Relaxed structures from a DFT study of a vacancy of Ga next to interstitial H in GaP (F-43m)

They can include metastable forms and reference structures, such as a clean host or a free molecule. Learned potentials proposed many of the starting structures, and made any amorphous part.

A periodic cell (Ga127HP128, net moment 2 μB), relaxed in r2SCAN:
256
Lattice="-10.9039 10.9039 10.9039 10.9039 -10.9039 10.9039 10.9039 10.9039 -10.9039" pbc="T T T"
P 12.267 9.538 -9.54
Ga 10.901 8.176 -8.176
Ga 8.179 10.906 -8.174
P 6.818 6.828 -6.799
P 12.266 6.813 -6.814
P 9.535 9.536 -6.811
P 6.809 12.261 -6.811
Ga 5.453 5.458 -5.447
Ga 10.901 5.454 -5.449
Ga 8.166 8.21 -5.405
Ga 13.627 8.176 -5.45
Ga 5.483 10.892 -5.405
Ga 5.449 16.354 -5.45
P 6.815 4.09 -4.088
P 12.265 4.089 -4.089
P 4.092 6.818 -4.084
P 9.539 6.815 -4.087
P 12.262 9.536 -4.083
P 4.088 12.265 -4.087
P 6.809 14.988 -4.083
P 6.844 9.571 -4.019
H 8.821 11.544 -3.368
Ga 5.452 2.727 -2.727
Ga 10.902 2.727 -2.725
Ga 16.352 2.728 -2.726
Ga 2.728 5.454 -2.724
Ga 8.173 5.457 -2.721
Ga 13.619 5.459 -2.728
Ga 5.469 8.196 -2.727
Ga 10.857 8.21 -2.715
Ga 2.731 10.899 -2.721
Ga 5.483 13.583 -2.713
Ga 2.733 16.346 -2.728
P 1.362 1.362 -1.363
P 6.816 1.363 -1.365
P 12.266 1.363 -1.362
P 17.716 1.364 -1.362
P 4.088 4.087 -1.363
P 9.539 4.09 -1.363
P 14.986 4.094 -1.363
P 1.361 6.815 -1.363
P 6.808 6.812 -1.357
P 12.251 6.828 -1.366
P 4.086 9.535 -1.356
P 9.472 9.57 -1.392
P 6.847 12.195 -1.395
P 1.363 12.266 -1.363
P 4.102 14.977 -1.366
P 1.367 17.712 -1.363
Ga 0 -0.002 0
Ga 10.906 0 0.004
Ga 16.355 0 0.002
Ga 2.726 2.725 -0.002
Ga 8.178 2.727 0
Ga 13.627 2.727 0
Ga 5.451 5.451 0.001
Ga 10.899 5.458 -0.001
Ga 16.352 5.453 0
Ga 2.725 8.178 0.001
Ga 8.178 8.196 -0.018
Ga 13.62 8.181 -0.003
Ga 0 10.905 0
Ga 5.47 10.907 -0.019
Ga 10.857 10.893 -0.031
Ga 2.732 13.625 -0.001
Ga 8.165 13.583 -0.032
Ga 5.455 16.346 -0.003
Ga 0.001 16.353 0
Ga 2.727 19.078 0
P 6.818 14.977 1.35
P 6.814 -1.365 1.363
P 12.271 -1.363 1.37
P 17.719 -1.362 1.366
P -1.364 1.362 1.362
P 4.094 1.363 1.358
P 9.54 1.362 1.364
P 14.991 1.363 1.364
P 1.364 4.091 1.36
P 6.814 4.087 1.364
P 12.264 4.091 1.362
P 17.716 4.089 1.364
P 4.087 6.814 1.364
P 9.536 6.818 1.36
P 14.987 6.817 1.361
P 1.361 9.541 1.364
P 6.808 9.535 1.366
P 12.251 9.544 1.35
P -1.364 12.267 1.364
P 4.092 12.262 1.36
P 9.539 12.265 1.363
P 1.365 14.99 1.362
P -1.363 17.718 1.364
P 4.091 17.714 1.361
Ga 10.905 -2.726 2.729
Ga 16.358 -2.723 2.736
Ga 2.736 -0.002 2.716
Ga 8.177 -0.001 2.726
Ga 13.637 0.002 2.736
Ga 0.002 2.728 2.718
Ga 5.454 2.725 2.726
Ga 10.903 2.727 2.726
Ga 16.353 2.724 2.728
Ga 2.726 5.453 2.725
Ga 8.175 5.454 2.724
Ga 13.627 5.453 2.725
Ga -0.001 8.18 2.725
Ga 5.451 8.177 2.727
Ga 10.899 8.179 2.72
Ga -2.728 10.904 2.726
Ga 2.728 10.902 2.724
Ga 8.173 10.899 2.721
Ga 0 13.629 2.726
Ga 5.453 13.625 2.72
Ga -2.725 16.363 2.736
Ga 2.726 16.354 2.725
P 12.269 -4.088 4.092
P 4.088 -1.366 4.089
P 9.54 -1.364 4.09
P 15.005 -1.36 4.104
P 1.378 1.367 4.074
P 6.815 1.362 4.09
P 12.266 1.364 4.09
P -1.359 4.104 4.075
P 4.092 4.091 4.087
P 9.54 4.09 4.088
P 14.991 4.089 4.09
P 1.364 6.818 4.087
P 6.814 6.815 4.091
P 12.264 6.816 4.087
P -1.365 9.541 4.09
P 4.088 9.541 4.091
P 9.539 9.541 4.088
P -4.09 12.267 4.09
P 1.363 12.266 4.088
P 6.815 12.266 4.088
P -1.363 14.993 4.09
P 4.09 14.99 4.087
Ga 8.178 -2.73 5.45
Ga 0.034 -0.019 5.418
Ga -2.746 2.76 5.418
Ga 10.904 -5.452 5.453
Ga 13.635 -2.725 5.457
Ga 5.451 -0.002 5.452
Ga 10.904 -0.001 5.453
Ga 2.733 2.728 5.45
Ga 8.177 2.726 5.452
Ga 13.631 2.723 5.455
Ga 0.001 5.46 5.45
Ga 5.454 5.453 5.453
Ga 10.903 5.452 5.452
Ga -2.728 8.178 5.452
Ga 2.726 8.18 5.453
Ga 8.178 8.178 5.452
Ga 13.627 8.177 5.451
Ga 0 10.903 5.452
Ga 5.452 10.905 5.452
Ga 10.902 10.903 5.451
Ga -2.728 13.631 5.453
Ga 2.726 13.629 5.451
Ga 8.176 13.628 5.451
Ga 5.451 16.353 5.451
P -1.269 1.456 6.721
P 6.814 -6.816 6.815
P 12.267 -6.814 6.816
P 4.088 -4.09 6.815
P 9.54 -4.09 6.815
P 6.814 -1.365 6.814
P 12.267 -1.363 6.816
P 4.089 1.362 6.816
P 9.541 1.363 6.815
P 1.377 4.104 6.811
P 6.815 4.088 6.817
P 12.266 4.088 6.815
P -6.816 6.814 6.815
P -1.364 6.816 6.816
P 4.094 6.82 6.815
P 9.54 6.814 6.816
P -4.092 9.54 6.814
P 1.362 9.541 6.816
P 6.816 9.543 6.815
P -6.816 12.266 6.815
P -1.363 12.267 6.815
P 4.088 12.267 6.816
Ga 10.904 -8.178 8.179
Ga 8.176 -5.452 8.178
Ga 5.449 -2.726 8.179
Ga 10.904 -2.726 8.177
Ga 2.722 0.002 8.177
Ga 8.177 0.001 8.177
Ga 5.452 2.727 8.18
Ga 10.904 2.725 8.179
Ga 0.034 2.76 8.198
Ga -2.725 5.448 8.176
Ga 2.735 5.462 8.18
Ga 8.177 5.452 8.179
Ga -5.452 8.176 8.179
Ga 0 8.178 8.18
Ga 5.455 8.181 8.179
Ga 10.906 8.174 8.178
Ga -8.179 10.903 8.178
Ga -2.725 10.904 8.177
Ga 2.725 10.904 8.179
Ga 8.178 10.905 8.178
P 9.539 -6.815 9.541
P 6.813 -4.089 9.541
P 4.085 -1.362 9.54
P 9.54 -1.361 9.539
P 1.359 1.358 9.546
P 6.814 1.364 9.543
P -1.369 4.085 9.546
P 4.088 4.089 9.544
P 9.54 4.088 9.542
P -4.088 6.812 9.54
P 1.362 6.814 9.544
P 6.814 6.815 9.543
P -6.815 9.539 9.541
P -1.363 9.54 9.543
P 4.089 9.541 9.543
P 9.541 9.539 9.542
Ga 8.176 -8.177 10.904
Ga 10.903 -5.451 10.902
Ga 8.176 -2.723 10.901
Ga 5.45 0 10.904
Ga 2.723 2.724 10.906
Ga 8.178 2.728 10.908
Ga -0.003 5.45 10.906
Ga 5.452 5.453 10.908
Ga -2.727 8.176 10.904
Ga 2.727 8.178 10.908
Ga 8.177 8.178 10.906
Ga -5.449 10.903 10.901
P 9.541 -4.084 12.262
P 6.813 -1.363 12.267
P 4.088 1.363 12.268
P 1.362 4.089 12.269
P 6.815 4.094 12.274
P -1.363 6.814 12.268
P 4.091 6.817 12.272
Ga 8.175 -5.442 13.62
Ga 5.448 -2.726 13.629
Ga 2.716 0.002 13.623
Ga -0.003 2.723 13.628
Ga 5.451 2.727 13.633
Ga -2.725 5.442 13.623
Ga 2.726 5.453 13.632
Ga -5.452 8.174 13.629
P 6.812 -4.09 14.993
P 4.082 -1.363 14.988
P 1.361 1.364 14.993
P -1.363 4.088 14.993
P 4.09 4.091 14.996
P -4.089 6.808 14.988
Ga 5.448 0 16.354
Ga 2.726 2.727 16.357
P 1.362 -1.364 17.719
P -1.363 1.363 17.719

A periodic cell (Ga127HP128, charge -1, net moment 1 μB), relaxed in r2SCAN:
256
Lattice="-10.9039 10.9039 10.9039 10.9039 -10.9039 10.9039 10.9039 10.9039 -10.9039" pbc="T T T"
Ga 10.902 8.18 -8.177
Ga 8.177 10.904 -8.177
P 6.809 6.816 -6.806
P 12.267 6.816 -6.816
P 9.539 9.539 -6.813
P 6.813 12.265 -6.813
Ga 10.901 5.456 -5.45
Ga 5.434 5.469 -5.427
Ga 8.169 8.185 -5.443
Ga 5.453 10.903 -5.437
P 6.812 4.092 -4.086
P 12.266 4.094 -4.086
P 4.084 6.819 -4.056
P 9.54 6.816 -4.089
P 6.808 9.535 -4.078
P 4.083 12.249 -4.068
Ga 5.443 2.733 -2.722
Ga 10.902 2.727 -2.725
Ga 8.17 5.46 -2.722
Ga 13.63 5.454 -2.723
Ga 5.396 8.239 -2.667
Ga 10.9 8.18 -2.724
Ga 2.796 10.822 -2.651
Ga 8.171 10.907 -2.731
Ga 5.455 13.62 -2.729
Ga 2.727 16.351 -2.725
P 6.814 1.363 -1.365
P 4.079 4.094 -1.375
P 9.54 4.09 -1.365
P 14.993 4.088 -1.363
P 6.81 6.824 -1.375
P 12.266 6.815 -1.361
P 9.537 9.542 -1.364
P 1.38 12.253 -1.37
P 6.826 12.277 -1.363
P 4.089 14.988 -1.364
P 1.473 6.884 -1.224
P 4.019 9.43 -1.224
Ga 5.425 10.865 -0.079
Ga 5.454 0.001 0.002
Ga 10.905 -0.002 0.002
Ga 2.729 2.737 -0.002
Ga 8.177 2.727 -0.001
Ga 13.631 2.723 0.001
Ga 19.079 2.721 -0.005
Ga 10.903 5.449 0.002
Ga 5.437 5.467 -0.019
Ga 8.167 8.175 -0.002
Ga 10.9 10.903 -0.003
Ga 2.725 13.62 0.002
Ga 5.451 16.351 -0.002
H 2.08 8.823 0.609
P 1.345 4.089 1.346
P 4.088 6.816 1.33
P 6.814 9.558 1.346
P 4.109 12.261 1.343
P 1.362 -1.363 1.362
P 6.819 -1.364 1.366
P 12.267 -1.363 1.367
P 17.716 -1.365 1.365
P 4.089 1.363 1.36
P 9.541 1.362 1.365
P 14.991 1.359 1.366
P 20.441 1.36 1.362
P 6.81 4.093 1.355
P 12.267 4.085 1.366
P 17.716 4.084 1.362
P 9.541 6.815 1.36
P 1.363 14.994 1.361
P -1.366 17.719 1.364
P 1.275 9.628 1.451
Ga 5.456 -2.728 2.729
Ga 10.908 -2.729 2.736
Ga 16.352 -2.723 2.736
Ga 2.728 0.001 2.724
Ga 8.184 -0.004 2.733
Ga 13.632 -0.004 2.736
Ga 0.003 2.729 2.715
Ga 5.451 2.73 2.719
Ga 10.907 2.719 2.733
Ga 16.356 2.724 2.728
Ga 13.632 5.447 2.729
Ga 2.717 5.469 2.675
Ga 8.173 5.452 2.719
Ga -0.036 8.153 2.738
Ga 5.435 8.186 2.675
Ga 10.903 8.175 2.724
Ga 2.751 10.939 2.738
Ga 8.174 10.901 2.715
Ga -0.004 13.638 2.725
Ga 5.451 13.625 2.715
Ga -2.734 16.362 2.732
Ga 2.725 16.355 2.725
P 6.821 -4.088 4.094
P 12.268 -4.088 4.1
P 4.09 -1.364 4.089
P 9.548 -1.364 4.101
P 14.991 -1.365 4.1
P 1.362 1.362 4.084
P 6.815 1.365 4.087
P 12.267 1.355 4.101
P -1.364 4.087 4.084
P 4.082 4.099 4.07
P 9.539 4.088 4.087
P 14.991 4.082 4.094
P 1.363 6.81 4.079
P 6.804 6.821 4.07
P 12.267 6.813 4.089
P -1.376 9.542 4.095
P 4.093 9.54 4.079
P 9.541 9.542 4.084
P -4.093 12.27 4.091
P 1.362 12.28 4.095
P 6.816 12.267 4.084
P -1.367 14.997 4.091
P 4.091 14.992 4.085
Ga 0 0.001 5.449
Ga -2.725 2.726 5.449
Ga 2.725 2.731 5.44
Ga -5.451 5.45 5.45
Ga 0.001 5.45 5.444
Ga 5.448 5.455 5.436
Ga 2.724 8.179 5.438
Ga 8.173 8.179 5.44
Ga -0.002 10.905 5.449
Ga 5.453 10.903 5.444
Ga 8.177 13.629 5.449
Ga 10.904 -5.453 5.467
Ga 2.727 -2.726 5.453
Ga 8.193 -2.734 5.467
Ga 13.633 -2.73 5.481
Ga 5.455 -0.001 5.452
Ga 10.924 -0.021 5.481
Ga 8.182 2.721 5.454
Ga 13.637 2.71 5.467
Ga 10.905 5.448 5.452
Ga -2.735 8.177 5.456
Ga -2.732 13.635 5.456
Ga 2.726 13.638 5.456
P 12.272 -6.808 6.826
P 4.09 -4.089 6.815
P 9.558 -4.084 6.836
P 1.363 -1.363 6.814
P 6.818 -1.364 6.815
P -1.361 1.364 6.812
P 4.089 1.367 6.809
P 9.545 1.358 6.818
P -4.089 4.09 6.813
P 1.364 4.089 6.811
P 6.812 4.091 6.807
P 12.267 4.085 6.815
P -6.815 6.813 6.815
P -1.363 6.815 6.811
P 4.087 6.816 6.806
P 9.537 6.814 6.809
P -4.094 9.542 6.818
P 1.363 9.54 6.809
P 6.814 9.54 6.811
P -6.817 12.268 6.815
P -1.364 12.268 6.814
P 4.089 12.266 6.811
P 9.54 12.264 6.812
P 12.279 -1.376 6.853
Ga 10.901 -8.171 8.173
Ga 8.187 -5.456 8.174
Ga 13.569 -5.397 8.237
Ga 5.456 -2.728 8.179
Ga 2.725 0.002 8.175
Ga 8.189 -0.012 8.183
Ga 0 2.727 8.175
Ga 5.453 2.726 8.174
Ga 10.916 2.714 8.183
Ga -2.725 5.451 8.175
Ga 2.727 5.453 8.173
Ga 8.177 5.45 8.174
Ga -5.455 8.177 8.181
Ga 0 8.178 8.174
Ga 5.45 8.176 8.173
Ga 10.901 8.178 8.175
Ga -8.18 10.908 8.18
Ga -2.727 10.905 8.179
Ga 2.726 10.903 8.174
Ga 8.177 10.903 8.175
Ga 5.452 13.628 8.175
Ga 10.985 -2.797 8.253
P 12.265 -9.538 9.54
P 9.53 -6.827 9.541
P 6.82 -4.09 9.54
P 4.09 -1.362 9.539
P 9.555 -1.381 9.534
P 1.363 1.364 9.54
P 6.817 1.361 9.537
P -1.357 4.095 9.54
P 4.089 4.09 9.539
P 9.542 4.086 9.537
P -4.088 6.814 9.541
P 1.365 6.817 9.539
P 6.814 6.814 9.539
P 12.265 6.814 9.539
P -6.816 9.541 9.543
P -1.362 9.54 9.54
P 4.087 9.538 9.539
P 9.539 9.54 9.54
P 1.363 12.265 9.54
P 6.809 12.26 9.54
Ga 10.943 -5.425 10.825
Ga 10.904 -10.901 10.901
Ga 5.456 -5.452 10.902
Ga 2.726 -2.725 10.904
Ga 8.187 -2.725 10.906
Ga 5.452 0.003 10.904
Ga 10.876 0.027 10.881
Ga -2.722 2.729 10.898
Ga 2.725 2.728 10.904
Ga 8.168 2.735 10.903
Ga 0.003 5.455 10.904
Ga 5.447 5.457 10.905
Ga 10.901 5.452 10.904
Ga -8.179 8.178 10.904
Ga -2.724 8.176 10.905
Ga 2.724 8.179 10.906
Ga 8.175 8.179 10.904
Ga 5.449 10.9 10.904
P 9.546 -4.109 12.247
P 4.089 -4.091 12.267
P 1.362 -1.362 12.266
P 6.813 -1.363 12.265
P -1.36 1.366 12.266
P 4.088 1.366 12.268
P 9.527 1.376 12.268
P -4.085 4.091 12.266
P 1.365 4.092 12.269
P 6.808 4.095 12.269
P -6.813 6.814 12.267
P -1.36 6.816 12.27
P 4.086 6.818 12.271
Ga 8.182 -5.451 13.618
Ga 5.452 -2.726 13.629
Ga 2.724 0.002 13.63
Ga 8.17 0.003 13.629
Ga 0 2.727 13.631
Ga 5.445 2.733 13.636
Ga -2.724 5.451 13.632
Ga 2.723 5.455 13.64
P 6.815 -4.091 14.989
P 4.088 -1.364 14.992
P 1.364 1.365 14.994
P -1.361 4.09 14.995
P 4.088 4.095 15.002
Ga 2.726 -2.727 16.357
Ga -0.002 0 16.353
Ga 5.447 0.002 16.358
Ga 2.718 2.735 16.365
Ga -5.451 5.45 16.354
P 1.363 -1.363 17.718
P -4.09 4.088 17.717

A periodic cell (Ga127HP128, charge -2), relaxed in r2SCAN:
256
Lattice="-10.9039 10.9039 10.9039 10.9039 -10.9039 10.9039 10.9039 10.9039 -10.9039" pbc="T T T"
Ga 10.908 8.184 -8.18
Ga 8.181 10.904 -8.177
P 6.814 6.81 -6.806
P 12.266 6.818 -6.817
P 9.54 9.54 -6.814
P 6.814 12.266 -6.814
Ga 5.472 5.431 -5.424
Ga 10.904 5.458 -5.441
Ga 8.187 8.168 -5.441
Ga 5.456 10.897 -5.446
P 6.821 4.081 -4.057
P 4.095 6.808 -4.082
P 9.532 6.804 -4.078
P 6.814 9.532 -4.084
P 4.091 12.265 -4.085
P 9.54 12.265 -4.089
Ga 5.52 2.657 -2.656
Ga 16.347 2.729 -2.724
Ga 10.836 2.811 -2.681
Ga 2.753 5.431 -2.705
Ga 8.245 5.382 -2.656
Ga 13.615 5.458 -2.732
Ga 5.471 8.15 -2.705
Ga 10.904 8.167 -2.731
Ga 2.731 10.897 -2.721
Ga 8.18 10.895 -2.724
Ga 5.454 13.629 -2.723
P 1.37 1.365 -1.363
P 12.251 1.384 -1.381
P 17.716 1.365 -1.362
P 4.12 4.082 -1.355
P 14.982 4.09 -1.364
P 1.371 6.81 -1.362
P 6.821 6.783 -1.355
P 12.266 6.818 -1.36
P 4.093 9.532 -1.362
P 9.538 9.533 -1.363
P 1.363 12.266 -1.363
P 6.815 12.264 -1.362
P 4.087 14.995 -1.363
P 6.926 1.461 -1.251
P 9.443 3.978 -1.251
Ga 10.836 5.407 -0.084
Ga 0.007 0.004 -0.004
Ga 16.352 0 0.002
Ga 2.753 2.728 -0.001
Ga 13.609 2.725 0.001
Ga 0.008 5.451 0.004
Ga 16.347 5.451 -0.003
Ga 8.175 8.149 -0.001
Ga 2.735 8.168 0.011
Ga 13.623 8.177 -0.009
Ga -0.001 10.904 0.004
Ga 5.452 10.895 0.004
Ga 10.899 10.895 -0.004
Ga 2.725 13.63 0.002
Ga 8.177 13.629 0.001
Ga 5.521 5.382 0.069
H 8.799 2.104 0.625
P 6.926 3.977 1.265
P 12.251 4.107 1.343
P 1.367 -1.358 1.362
P 17.717 -1.364 1.365
P 9.618 1.285 1.442
P -1.361 1.364 1.363
P 4.114 1.37 1.357
P 14.989 1.365 1.362
P 1.37 4.089 1.362
P 17.716 4.088 1.361
P -1.363 6.816 1.363
P 4.099 6.804 1.356
P 9.533 6.789 1.357
P 14.989 6.817 1.36
P 1.362 9.54 1.363
P 6.814 9.532 1.362
P 12.261 9.536 1.362
P -1.365 12.268 1.366
P 4.087 12.265 1.363
P 9.539 12.264 1.363
P 1.36 14.993 1.364
P -1.364 17.719 1.365
Ga 5.455 -2.712 2.712
Ga 10.903 -2.726 2.727
Ga 16.36 -2.732 2.734
Ga 2.747 0.021 2.705
Ga 8.145 -0.014 2.741
Ga 13.629 0 2.727
Ga 0.007 2.73 2.723
Ga 16.352 2.725 2.726
Ga 5.497 2.811 2.658
Ga 10.917 2.758 2.741
Ga 8.092 5.406 2.658
Ga 13.615 5.447 2.712
Ga 2.736 5.457 2.728
Ga -0.004 8.184 2.732
Ga 5.445 8.167 2.728
Ga 10.882 8.156 2.705
Ga -2.731 10.908 2.735
Ga 2.719 10.907 2.732
Ga 8.172 10.895 2.723
Ga -0.005 13.634 2.735
Ga 5.452 13.631 2.724
Ga -2.724 16.355 2.735
Ga 2.726 16.361 2.725
P 6.813 -4.084 4.085
P 12.268 -4.089 4.092
P 4.089 -1.356 4.083
P 9.536 -1.368 4.094
P 14.992 -1.365 4.092
P 1.367 1.364 4.085
P 6.796 1.384 4.074
P 12.271 1.367 4.094
P -1.363 4.089 4.088
P 4.085 4.086 4.089
P 9.519 4.107 4.074
P 14.987 4.09 4.085
P 1.36 6.818 4.09
P 6.817 6.817 4.089
P 12.259 6.813 4.083
P -1.365 9.546 4.094
P 4.085 9.543 4.09
P 9.539 9.536 4.085
P -4.09 12.268 4.098
P 1.357 12.268 4.094
P 6.814 12.266 4.088
P -1.366 14.993 4.098
P 4.09 14.994 4.085
Ga 5.451 -5.447 5.449
Ga 2.729 -2.719 5.446
Ga 0.005 0.003 5.447
Ga 5.455 0.015 5.438
Ga 2.726 2.736 5.447
Ga 8.178 2.725 5.433
Ga 10.888 5.447 5.438
Ga 5.445 5.458 5.438
Ga 16.35 5.452 5.449
Ga 8.167 8.177 5.447
Ga 13.622 8.174 5.446
Ga 10.9 10.898 5.447
Ga 10.91 -5.457 5.458
Ga 8.178 -2.73 5.456
Ga 13.638 -2.735 5.461
Ga 10.903 0 5.452
Ga -2.726 2.727 5.453
Ga 13.633 2.725 5.456
Ga -0.003 5.457 5.453
Ga -2.737 8.184 5.454
Ga 2.718 8.185 5.456
Ga -5.459 10.902 5.463
Ga -0.022 10.925 5.474
Ga 5.446 10.906 5.453
Ga -2.729 13.631 5.481
Ga 2.719 13.64 5.454
Ga 8.176 13.629 5.453
P 6.812 -6.814 6.815
P 12.274 -6.815 6.82
P 4.089 -4.086 6.812
P 9.542 -4.093 6.819
P 1.362 -1.361 6.813
P 6.813 -1.358 6.811
P 12.268 -1.365 6.816
P 4.086 1.366 6.812
P 9.538 1.365 6.812
P -4.091 4.091 6.815
P 1.357 4.09 6.818
P 6.813 4.09 6.806
P 12.261 4.09 6.811
P -1.367 6.818 6.814
P 4.085 6.818 6.816
P 9.537 6.817 6.812
P 14.989 6.814 6.812
P -4.087 9.541 6.813
P 1.356 9.547 6.817
P 6.813 9.545 6.818
P 12.264 9.541 6.813
P -6.805 12.274 6.826
P -1.371 12.273 6.841
P 4.085 12.27 6.814
P 1.362 14.99 6.813
Ga 10.911 -8.181 8.18
Ga 8.178 -5.455 8.181
Ga 5.451 -2.722 8.174
Ga 10.91 -2.732 8.183
Ga 2.726 0.002 8.174
Ga 8.178 0 8.175
Ga -0.004 2.727 8.179
Ga 5.452 2.73 8.171
Ga 10.903 2.725 8.175
Ga -2.731 5.46 8.18
Ga 2.721 5.457 8.178
Ga 8.173 5.451 8.171
Ga 13.625 5.452 8.174
Ga -5.459 8.192 8.172
Ga -0.016 8.192 8.183
Ga 5.446 8.182 8.178
Ga 10.901 8.177 8.174
Ga -8.168 10.902 8.173
Ga 2.711 10.918 8.183
Ga 8.176 10.906 8.179
Ga -2.812 10.971 8.223
P 9.543 -6.816 9.542
P 6.812 -4.088 9.54
P 4.09 -1.359 9.54
P 9.541 -1.364 9.541
P 1.36 1.362 9.541
P 6.815 1.365 9.539
P -1.367 4.091 9.542
P 4.087 4.09 9.54
P 9.537 4.088 9.539
P -4.091 6.824 9.54
P 1.357 6.82 9.54
P 6.813 6.815 9.54
P 12.261 6.813 9.541
P -6.819 9.541 9.544
P 4.083 9.545 9.54
P 9.541 9.543 9.541
P -1.385 9.556 9.523
Ga -5.407 10.971 10.82
Ga 8.178 -8.178 10.905
Ga 8.176 -2.726 10.905
Ga 5.452 0.002 10.903
Ga 2.725 2.725 10.904
Ga 8.177 2.726 10.906
Ga 5.453 5.449 10.905
Ga -5.452 5.46 10.901
Ga -0.001 5.455 10.906
Ga 10.9 5.451 10.903
Ga -8.178 8.184 10.895
Ga -2.726 8.197 10.905
Ga 2.729 8.174 10.906
Ga 8.178 8.178 10.904
Ga 0.013 10.89 10.872
P -4.108 9.556 12.246
P 6.814 -1.361 12.268
P 4.087 1.363 12.269
P -4.089 4.091 12.265
P 1.363 4.089 12.269
P 6.815 4.088 12.27
P -6.818 6.818 12.264
P -1.366 6.818 12.266
P 4.091 6.811 12.27
P 1.366 9.536 12.264
Ga 8.176 -5.453 13.628
Ga 5.446 -2.727 13.629
Ga 2.719 -0.006 13.628
Ga -0.001 2.722 13.63
Ga 5.452 2.723 13.639
Ga 2.731 5.447 13.638
Ga -2.726 5.455 13.63
P 6.813 -4.091 14.989
P 4.085 -1.363 14.991
P 1.362 1.363 14.994
P -1.363 4.089 14.994
P 4.092 4.089 15.002
Ga 2.735 2.715 16.367
P -1.363 1.363 17.719
